Relaxed surfaces of SiAl2Ni2 (P-3m1)

Miller indices refer to the conventional cell with roughly a = 4.0 Å, c = 4.8 Å. A slab's termination, or an adsorbate's site, needn't be the most stable one. Unless it was free, the lattice is the bulk crystal's, which may come from another functional.

A (01-11) slab (12 Al, 12 Ni and 6 Si atoms), relaxed in r2SCAN:
30
Lattice="3.8997 0 0 -1.9499 5.9545 0 0 0 29.6384" pbc="T T F"
Al 1.95 3.416 7.138
Ni 0 4.777 7.463
Si 0 0.011 7.848
Ni 1.95 1.221 8.37
Al 0 2.671 8.691
Al 0 5.177 9.79
Ni 0 0.704 10.151
Si 1.95 1.941 10.6
Ni 0 3.139 11.171
Al 1.95 4.615 11.524
Al 0 1.137 12.557
Ni 1.95 2.605 12.913
Si 0 3.83 13.422
Ni 1.95 5.06 13.957
Al 1.95 0.576 14.3
Al 1.95 3.047 15.338
Ni 0 4.518 15.682
Si 1.95 5.748 16.216
Ni 1.95 1.018 16.726
Al 0 2.487 17.081
Al 0 4.963 18.114
Ni 0 0.484 18.467
Si 1.95 1.682 19.038
Ni 0 2.919 19.487
Al 1.95 4.401 19.848
Al 0 0.953 20.947
Ni 1.95 2.402 21.268
Si 0 3.612 21.791
Ni 1.95 4.801 22.175
Al 1.95 0.207 22.501

A (11-20) slab (12 Al, 12 Ni and 6 Si atoms), relaxed in r2SCAN:
30
Lattice="4.904 0 0 0 6.7545 0 0 0 23.7293" pbc="T T F"
Al 1.717 2.283 6.931
Al 3.187 4.472 6.931
Si 0 0 6.992
Ni 4.214 2.213 7.055
Ni 0.69 4.541 7.055
Al 3.17 1.124 8.889
Si 0 3.377 8.907
Al 1.734 5.631 8.889
Ni 0.714 1.113 8.995
Ni 4.19 5.641 8.995
Si 0 0 10.906
Al 1.738 2.245 10.881
Ni 4.195 2.261 10.888
Ni 0.709 4.494 10.888
Al 3.166 4.51 10.881
Ni 0.709 1.117 12.841
Al 3.166 1.133 12.848
Si 0 3.377 12.824
Al 1.738 5.622 12.848
Ni 4.195 5.638 12.841
Ni 4.19 2.264 14.734
Ni 0.714 4.491 14.734
Si 0 0 14.823
Al 1.734 2.253 14.84
Al 3.17 4.501 14.84
Ni 0.69 1.164 16.674
Si 0 3.377 16.737
Ni 4.214 5.591 16.674
Al 3.187 1.095 16.799
Al 1.717 5.66 16.799

A (01-12) slab (12 Al, 12 Ni and 6 Si atoms), relaxed in r2SCAN:
30
Lattice="3.8997 0 0 0 8.347 0 0 0 24.0612" pbc="T T F"
Al 1.95 0.124 6.893
Al 1.95 2.847 7.035
Si 1.95 5.636 7.024
Ni 0 4.384 7.075
Ni 0 6.91 7.226
Si 0 0.056 8.928
Al 0 2.836 8.909
Ni 1.95 7.045 8.997
Ni 1.95 1.326 9.162
Al 0 5.543 9.155
Ni 0 1.421 10.95
Si 1.95 2.75 10.991
Al 1.95 5.583 10.971
Ni 0 4.061 11.127
Al 1.95 8.255 11.116
Ni 1.95 4.138 12.934
Al 0 8.29 12.945
Al 0 2.616 13.09
Si 0 5.449 13.07
Ni 1.95 6.777 13.112
Al 1.95 2.656 14.906
Ni 0 6.873 14.899
Ni 0 1.154 15.064
Si 1.95 8.143 15.134
Al 1.95 5.362 15.153
Ni 1.95 1.289 16.836
Si 0 2.563 17.037
Ni 1.95 3.814 16.986
Al 0 5.351 17.027
Al 0 8.075 17.169

A (10-10) slab (20 Al, 20 Ni and 10 Si atoms), relaxed in r2SCAN:
50
Lattice="4.904 0 0 0 7.7994 0 0 0 30.8663" pbc="T T F"
Si 0.338 7.796 7.072
Al 3.208 1.915 8.087
Al 3.208 5.88 8.084
Ni 0.724 1.887 8.187
Ni 0.725 5.908 8.189
Al 1.728 3.897 9.087
Ni 4.211 3.898 9.212
Al 1.755 7.797 9.282
Ni 4.192 7.797 9.322
Si 0.007 1.964 10.351
Si 0.002 5.831 10.35
Al 3.166 3.897 11.395
Ni 0.716 0 11.537
Al 3.179 0 11.512
Ni 0.708 3.897 11.504
Al 1.733 1.967 12.616
Ni 4.191 1.961 12.629
Al 1.733 5.83 12.612
Ni 4.193 5.836 12.624
Si 0.019 0 13.742
Si 4.896 3.898 13.735
Ni 0.715 1.954 14.879
Al 3.176 1.951 14.871
Ni 0.711 5.844 14.872
Al 3.175 5.849 14.869
Al 1.728 -0.001 15.995
Al 1.729 3.9 15.998
Ni 4.193 3.905 15.995
Ni 4.189 7.795 15.987
Si 4.885 1.95 17.125
Si 0.008 5.851 17.131
Ni 0.711 3.914 18.242
Ni 0.713 7.788 18.237
Al 3.171 3.919 18.254
Al 3.171 7.782 18.25
Ni 4.188 1.95 19.33
Al 1.725 1.95 19.355
Ni 4.196 5.852 19.362
Al 1.738 5.853 19.472
Si 4.902 3.918 20.516
Si 4.897 7.785 20.515
Ni 0.712 1.952 21.544
Al 3.149 1.952 21.584
Ni 0.693 5.852 21.654
Al 3.176 5.852 21.78
Ni 4.18 0.063 22.679
Ni 4.179 3.841 22.678
Al 1.696 0.035 22.78
Al 1.696 3.869 22.782
Si 4.566 1.953 23.795

A (02-21) slab (28 Al, 28 Ni and 14 Si atoms), relaxed in r2SCAN:
70
Lattice="7.7994 0 0 -1.9499 10.3733 0 0 0 25.1564" pbc="T T F"
Si 0.001 0.333 6.994
Al 1.914 3.449 7.215
Al 5.886 3.45 7.216
Ni 1.888 1.078 7.941
Ni 5.911 1.078 7.938
Ni -0.001 4.734 7.904
Ni 3.9 4.701 7.86
Al 3.9 2.303 8.454
Si 5.843 5.752 8.545
Al 0 2.385 8.621
Si 1.956 5.738 8.552
Al -0.008 9.146 8.579
Al 3.908 9.144 8.577
Ni 0.001 0.05 9.442
Ni 3.899 0.066 9.358
Ni -0.002 6.791 9.384
Ni 3.901 6.783 9.381
Al 1.953 8.108 10.056
Al 5.847 8.103 10.096
Si 1.962 1.1 10.204
Si 5.837 1.095 10.201
Al 3.899 4.452 10.2
Al 0.001 4.494 10.262
Ni 1.954 5.814 10.946
Ni 5.846 5.807 10.949
Ni 0.002 2.148 11.072
Ni 3.898 2.141 11.051
Si -0.001 6.887 11.719
Si 3.9 6.861 11.724
Al 1.959 3.467 11.758
Al 5.841 3.469 11.755
Al 1.941 10.185 11.77
Al 5.858 10.186 11.819
Ni 1.954 1.167 12.574
Ni 5.845 1.173 12.555
Ni 1.946 7.868 12.582
Ni 5.854 7.862 12.601
Al 3.891 9.223 13.338
Si 3.9 2.148 13.437
Si 0 2.174 13.433
Al 1.941 5.568 13.398
Al 5.859 5.566 13.401
Al 0.009 9.223 13.386
Ni 0.001 6.894 14.105
Ni 3.898 6.887 14.085
Ni 1.946 3.221 14.211
Ni 5.854 3.228 14.207
Al 3.898 4.541 14.894
Al 0.001 4.583 14.957
Si 1.937 7.935 14.952
Si 5.862 7.94 14.955
Al 1.947 0.927 15.1
Al 5.853 0.932 15.061
Ni 3.899 8.985 15.714
Ni 3.901 2.244 15.772
Ni -0.002 2.252 15.775
Ni 0.001 8.969 15.798
Al 3.9 6.65 16.536
Si 1.943 3.298 16.604
Si 5.856 3.283 16.612
Al 1.958 10.262 16.577
Al 5.841 10.264 16.58
Al 0 6.732 16.702
Ni 2.011 7.957 17.216
Ni 5.788 7.957 17.218
Ni -0.001 4.334 17.296
Ni 3.9 4.301 17.253
Al 1.986 5.586 17.941
Al 5.813 5.585 17.941
Si 3.899 8.702 18.163
